Relaxed structures: Fm-3m Ca(100) on Fd-3m Ge(100)

1 cell of Ca(100) on 1 of Ge(100), with [01-1] along [011]; the film is strained by +1.8% and +1.8% in the plane and −2.9% along its normal. The learned potential PET-MAD placed the film on the substrate, for up to three pairs of terminations. DFT then relaxed up to 6 Å on each side of the interface, with the rest of the substrate held and the rest of the film rigid, and the same atoms of each slab alone.

The interface (Ca5Ge16H2), relaxed in r2SCAN+rVV10:
23
Lattice="4.0008 0 0 0 4.0008 0 0 0 48" pbc="T T F"
H 1.194 2.016 7.332
H 2.812 2.007 7.337
Ge 0.005 2.009 8.276
Ge 0.003 0.008 9.654
Ge 2.004 0.005 11.063
Ge 2.001 2.005 12.484
Ge 0 2 13.9
Ge 0 0 15.315
Ge 2 0 16.729
Ge 2 2 18.144
Ge 0 2 19.558
Ge 0 0 20.973
Ge 2 0 22.387
Ge 2 2 23.802
Ge 4 1.997 25.224
Ge 3.998 3.997 26.64
Ge 1.998 3.997 28.075
Ge 1.996 1.996 29.649
Ca 3.996 3.997 30.369
Ca 1.994 1.997 32.81
Ca 3.994 3.997 35.442
Ca 1.992 1.992 38.121
Ca 3.994 3.988 40.732

The strained slab of Fm-3m Ca(100) alone (Ca5), relaxed in r2SCAN+rVV10:
5
Lattice="4.0008 0 0 0 4.0008 0 0 0 24" pbc="T T F"
Ca 3.994 3.99 6.711
Ca 1.992 1.994 9.322
Ca 3.994 3.999 11.999
Ca 1.992 1.994 14.678
Ca 3.994 3.99 17.289
